Relaxed structures from a DFT study of the aqueous equilibrium [Sr(H2O)9]²⁺ + C3H2O4²⁻ ⇌ [Sr(C3H2O4)(H2O)6] + 3 H2O; ligand, in any protonation state: malonate

They can include metastable forms and fragments. Learned potentials proposed many of the starting structures.

A dissolved species (3 C, 16 H, 11 O and 1 Sr atoms, singlet), relaxed in B3LYP-D4 in a continuum of water:
31
pbc="F F F"
Sr -0.931 -0.024 -0.079
O 1.119 -0.789 1.25
C 2.034 -0.034 1.69
O 1.858 0.838 2.586
C 3.443 -0.182 1.106
C 3.457 -0.914 -0.234
O 2.901 -0.319 -1.221
O 3.989 -2.045 -0.312
H 4.057 -0.719 1.846
H 3.872 0.824 0.983
O 1.06 1.586 -0.792
O -1.887 -1.584 1.799
O -3.123 1.382 0.179
O -2.657 -1.745 -1.091
O 0.481 -1.491 -1.748
O -0.709 1.54 2.05
O -1.631 0.917 -2.45
H 0.938 2.108 -1.598
H 1.824 0.975 -0.985
H -1.529 -1.524 2.698
H -2.833 -1.757 1.917
H -3.909 1.233 -0.369
H -3.467 1.625 1.052
H -3.067 -1.561 -1.949
H -3.362 -2.143 -0.557
H 1.412 -1.164 -1.71
H 0.268 -1.569 -2.689
H -0.763 2.502 1.954
H 0.211 1.358 2.378
H -0.992 0.896 -3.178
H -2.064 1.781 -2.526

A dissolved species (3 C, 14 H, 10 O and 1 Sr atoms, singlet), relaxed in B3LYP-D4 in a continuum of water:
28
pbc="F F F"
Sr 0.245 -0.856 0.673
O -0.69 1.481 0.527
C -1.584 1.832 -0.299
O -2.78 1.434 -0.25
C -1.194 2.787 -1.432
C 0.319 2.917 -1.603
O 0.883 3.985 -1.277
O 0.938 1.897 -2.066
H -1.643 3.767 -1.214
H -1.645 2.412 -2.363
O 2.354 -2.119 1.503
O -2.355 -1.012 0.867
O 2.281 0.596 -0.067
O -0.139 -0.543 -1.877
O -0.282 -3.338 0.218
O 0.114 -0.591 3.228
H 2.342 -2.997 1.914
H 3.222 -2.052 1.074
H -2.678 -0.144 0.506
H -2.885 -1.694 0.428
H 3.138 0.232 -0.332
H 1.976 1.147 -0.829
H 0.228 0.36 -2.097
H 0.199 -1.144 -2.556
H 0.38 -4.005 -0.022
H -1.112 -3.652 -0.173
H 0.868 -0.7 3.829
H -0.501 -0.002 3.692

A dissolved species (3 C, 12 H, 9 O and 1 Sr atoms, singlet), relaxed in B3LYP-D4 in a continuum of water:
25
pbc="F F F"
Sr 0.328 -0.599 0.22
O -0.357 0.797 -1.8
C -1.3 1.6 -1.513
O -2.523 1.311 -1.621
C -0.915 2.943 -0.91
C -0.552 2.825 0.586
O -0.545 3.879 1.26
O -0.263 1.674 1.045
H -1.724 3.677 -1.019
H -0.02 3.337 -1.419
O 2.321 -0.743 1.87
O -2.262 -0.985 -0.094
O 2.51 -0.245 -1.138
O 0.522 -2.908 -0.931
O -0.518 -1.872 2.304
H 2.222 -0.797 2.833
H 3.152 -0.264 1.728
H -2.56 -0.302 -0.739
H -2.603 -1.828 -0.427
H 2.453 0.018 -2.07
H 3.303 -0.8 -1.079
H -0.191 -3.565 -0.96
H 1.025 -3.046 -1.749
H -0.045 -2.096 3.119
H -1.456 -2.013 2.503

A dissolved species (3 C, 16 H, 11 O and 1 Sr atoms, singlet), relaxed in B3LYP-D4 in a continuum of water:
31
pbc="F F F"
Sr 0.804 0.176 0.614
O 0.084 -0.925 -1.566
C -0.648 -0.409 -2.461
O -0.41 0.709 -3.003
C -1.913 -1.152 -2.875
C -3.14 -0.741 -2.039
O -4.244 -0.654 -2.622
O -2.972 -0.539 -0.791
H -2.13 -0.98 -3.937
H -1.769 -2.232 -2.713
O 3.343 0.75 1.01
O 2.083 -2.117 0.499
O -1.206 -1.514 1.061
O -1.433 1.507 0.159
O 1.092 -0.465 3.144
O 1.501 1.735 -1.402
O 0.851 2.463 1.916
H -1.698 -1.492 1.895
H 3.914 0.9 0.24
H -2.088 0.864 -0.206
H 1.412 2.696 -1.321
H 0.86 0.158 3.85
H 1.535 2.665 2.574
H 2.747 -2.383 1.153
H -1.886 1.949 0.892
H 0.047 2.888 2.253
H 0.824 -1.335 3.479
H 1.591 -2.928 0.299
H -1.866 -1.275 0.363
H 3.884 0.225 1.62
H 0.83 1.456 -2.086

A dissolved species (3 C, 14 H, 10 O and 1 Sr atoms, singlet), relaxed in B3LYP-D4 in a continuum of water:
28
pbc="F F F"
Sr -0.878 0.025 0.157
O 3.109 0.249 -1.914
C 3.998 -0.021 -1.052
O 5.228 -0.091 -1.297
C 3.573 -0.281 0.409
C 2.072 -0.24 0.615
O 1.521 0.867 0.898
O 1.401 -1.302 0.443
H 4.065 0.48 1.033
H 3.971 -1.265 0.699
O 0.454 0.572 -1.998
O -2.574 0.623 -1.76
O -1.233 2.523 0.775
O -3.345 -0.115 1.048
O -1.432 -2.374 -0.667
O -0.872 -0.692 2.672
H -2.309 0.594 -2.692
H -0.496 3.153 0.781
H -3.565 -0.14 1.992
H 1.441 0.438 -1.953
H -1.516 -0.391 3.331
H -0.848 -3.126 -0.482
H -2.324 -2.751 -0.717
H 0.187 0.274 -2.879
H -4.08 0.359 0.631
H -2.011 3.046 0.529
H -3.504 0.35 -1.754
H -0.033 -0.764 3.153

A dissolved species (3 C, 12 H, 9 O and 1 Sr atoms, singlet), relaxed in B3LYP-D4 in a continuum of water:
25
pbc="F F F"
Sr 0.064 -1.047 0.071
O -1.145 1.137 0.834
C -0.054 1.784 0.886
O 1.07 1.196 0.937
C -0.093 3.296 0.811
C -0.07 3.838 -0.635
O -0.19 5.081 -0.765
O 0.074 3.027 -1.598
H -1.004 3.678 1.295
H 0.776 3.725 1.332
O 0.298 0.401 -2.021
O 0.21 -3.075 -1.514
O -0.225 -2.178 2.361
O -2.393 -1.705 -0.283
O 2.515 -1.774 0.333
H -0.142 0.232 -2.867
H 0.206 1.381 -1.854
H 1.024 -3.422 -1.91
H -0.503 -3.368 -2.102
H 0.485 -2.337 3.002
H -1.04 -2.15 2.885
H -3.139 -1.166 0.024
H -2.749 -2.602 -0.381
H 3.168 -1.268 0.841
H 2.856 -2.682 0.315

A dissolved species (3 C, 12 H, 9 O and 1 Sr atoms, singlet), relaxed in B3LYP-D4 in a continuum of water:
25
pbc="F F F"
Sr 0.075 -1.049 0.087
O -1.198 1.128 0.768
C -0.121 1.793 0.854
O 1.009 1.225 0.958
C -0.18 3.303 0.755
C -0.098 3.827 -0.695
O -0.208 5.069 -0.845
O 0.078 3.004 -1.643
H -1.119 3.677 1.19
H 0.656 3.754 1.311
O 0.367 0.379 -2.011
O 0.279 -3.097 -1.464
O -0.233 -2.162 2.386
O -2.36 -1.771 -0.293
O 2.533 -1.726 0.416
H 0 0.188 -2.887
H 0.249 1.36 -1.868
H 1.111 -3.423 -1.839
H -0.41 -3.384 -2.084
H -1.087 -2.212 2.843
H 0.432 -2.161 3.092
H -3.122 -1.233 -0.024
H -2.703 -2.674 -0.38
H 3.172 -1.183 0.904
H 2.877 -2.631 0.469

A dissolved species (3 C, 14 H, 10 O and 1 Sr atoms, singlet), relaxed in B3LYP-D4 in a continuum of water:
28
pbc="F F F"
Sr -0.335 -0.279 0.403
O -0.263 2.085 -0.646
C -0.036 2.109 -1.897
O -0.939 2.145 -2.774
C 1.431 2.023 -2.323
C 2.103 0.868 -1.574
O 1.441 -0.213 -1.489
O 3.233 1.044 -1.049
H 1.505 1.844 -3.406
H 1.938 2.97 -2.089
O 0.083 -1.7 2.608
O -0.061 -2.717 -0.464
O -2.614 -1.375 1.136
O -2.132 -0.101 -1.557
O -1.242 1.292 2.276
O 1.986 0.524 1.453
H -0.446 -3.511 -0.064
H -1.618 0.955 3.104
H -3.272 -1.618 0.467
H 2.411 -0.063 2.097
H 0.594 -2.522 2.539
H -1.914 0.676 -2.117
H -0.786 2.112 2.522
H 2.65 0.659 0.744
H -2.635 -2.095 1.785
H 0.436 -1.258 3.396
H 0.747 -3.02 -0.906
H -2.265 -0.835 -2.176

A dissolved species with 12 outer waters (3 C, 40 H, 23 O and 1 Sr atoms, singlet), relaxed in B3LYP-D4 in a continuum of water:
67
pbc="F F F"
Sr 1.053 0.599 -0.108
O 0.201 -0.27 -2.338
C -0.384 0.407 -3.233
O 0.152 1.357 -3.867
C -1.833 0.043 -3.578
C -2.538 -0.673 -2.436
O -2.825 -1.895 -2.56
O -2.79 0.004 -1.389
H -2.378 0.965 -3.828
H -1.812 -0.594 -4.475
O 3.594 1.123 0.678
O 2.423 -1.659 -0.207
O -0.852 -1.228 0.357
O -1.171 1.917 -0.293
O 1.014 0.095 2.532
O 1.984 2.17 -2.035
O 1.568 2.96 1.13
H -1.086 -1.369 1.304
H 4.137 1.144 -0.147
H -1.817 1.327 -0.751
H 1.831 3.12 -1.825
H 0.847 0.935 3.015
H 2.487 2.664 1.277
H 2.865 -1.751 0.665
H -1.585 2.131 0.573
H 1.142 2.988 2.018
H 0.274 -0.492 2.803
H 1.817 -2.431 -0.306
H -1.662 -0.914 -0.089
H 3.919 0.38 1.219
H 1.401 1.95 -2.808
O -3.493 0.06 2.843
H -4.203 0.082 3.502
H -3.898 -0.321 2.008
O 4.607 1.273 -1.873
H 4.517 0.32 -2.111
H 3.721 1.653 -2.074
O 0.198 2.586 3.452
H 0.201 3.062 4.295
H -0.739 2.573 3.131
O 4.115 -1.416 -2.355
H 3.537 -1.574 -1.569
H 4.871 -2.01 -2.237
O 1.434 4.675 -0.991
H 2.153 5.324 -0.963
H 1.477 4.202 -0.126
O -1.246 -1.416 3.059
H -1.381 -2.276 3.483
H -2.104 -0.925 3.129
O -3.495 -3.376 -0.361
H -4.115 -4.054 -0.668
H -3.264 -2.853 -1.172
O 3.444 -1.193 2.336
H 2.598 -0.779 2.63
H 3.76 -1.731 3.076
O 0.369 -3.428 -0.637
H -0.197 -2.701 -0.268
H 0.215 -4.194 -0.065
O -0.768 -3.67 -3.222
H -1.508 -3.034 -3.112
H -0.325 -3.647 -2.347
O -4.46 -0.92 0.56
H -3.911 -0.519 -0.161
H -4.268 -1.877 0.442
O -2.226 2.39 2.249
H -2.743 1.579 2.495
H -2.847 3.13 2.323

A dissolved species with 12 outer waters (3 C, 38 H, 22 O and 1 Sr atoms, singlet), relaxed in B3LYP-D4 in a continuum of water:
64
pbc="F F F"
Sr 0.24 0.013 -0.146
O 0.698 2.459 -0.95
C 0.955 2.497 -2.195
O 0.074 2.715 -3.074
C 2.365 2.165 -2.646
C 2.562 0.647 -2.832
O 1.762 -0.132 -2.221
O 3.513 0.267 -3.548
H 2.605 2.671 -3.59
H 3.091 2.484 -1.881
O 0.758 -2.047 1.455
O -0.346 -2.22 -1.471
O -2.166 -0.755 0.784
O -1.601 0.814 -1.995
O 0.053 1.046 2.297
O 2.687 0.56 0.668
H -0.938 -2.83 -0.982
H -0.73 0.673 2.764
H -2.86 -0.155 0.435
H 3.258 -0.029 1.218
H 0.011 -2.65 1.592
H -1.197 1.59 -2.448
H -0.063 2.024 2.399
H 3.281 0.949 0.01
H -2.39 -1.669 0.504
H 1.019 -1.728 2.353
H 0.499 -2.691 -1.668
H -1.691 0.127 -2.693
O -1.38 -1.256 -3.781
H -2.12 -1.784 -4.116
H -1.016 -1.748 -3.001
O -2.234 -0.087 3.392
H -2.314 -0.484 2.487
H -2.124 -0.825 4.01
O -1.6 3.647 0.003
H -2.312 2.978 -0.039
H -0.817 3.215 -0.42
O 2.242 -2.835 -2.12
H 2.214 -1.851 -2.23
H 2.647 -2.979 -1.237
O 1.673 -0.711 3.653
H 1.195 0.076 3.294
H 1.365 -0.822 4.564
O -0.017 0.845 -5.187
H -0.452 0.096 -4.734
H 0.062 1.534 -4.493
O -0.699 3.66 2.601
H -1.053 3.732 1.68
H -1.475 3.372 3.135
O 4.073 -1.175 2.296
H 3.864 -1.965 1.751
H 3.321 -1.1 2.921
O 3.086 -3.171 0.559
H 2.194 -2.893 0.883
H 3.178 -4.101 0.817
O -2.331 -3.434 0.038
H -3.082 -3.815 -0.446
H -2.151 -4.06 0.757
O -3.498 1.457 -0.242
H -2.942 1.242 -1.035
H -4.398 1.595 -0.572
O -2.897 2.562 3.947
H -2.935 2.686 4.908
H -2.719 1.603 3.819
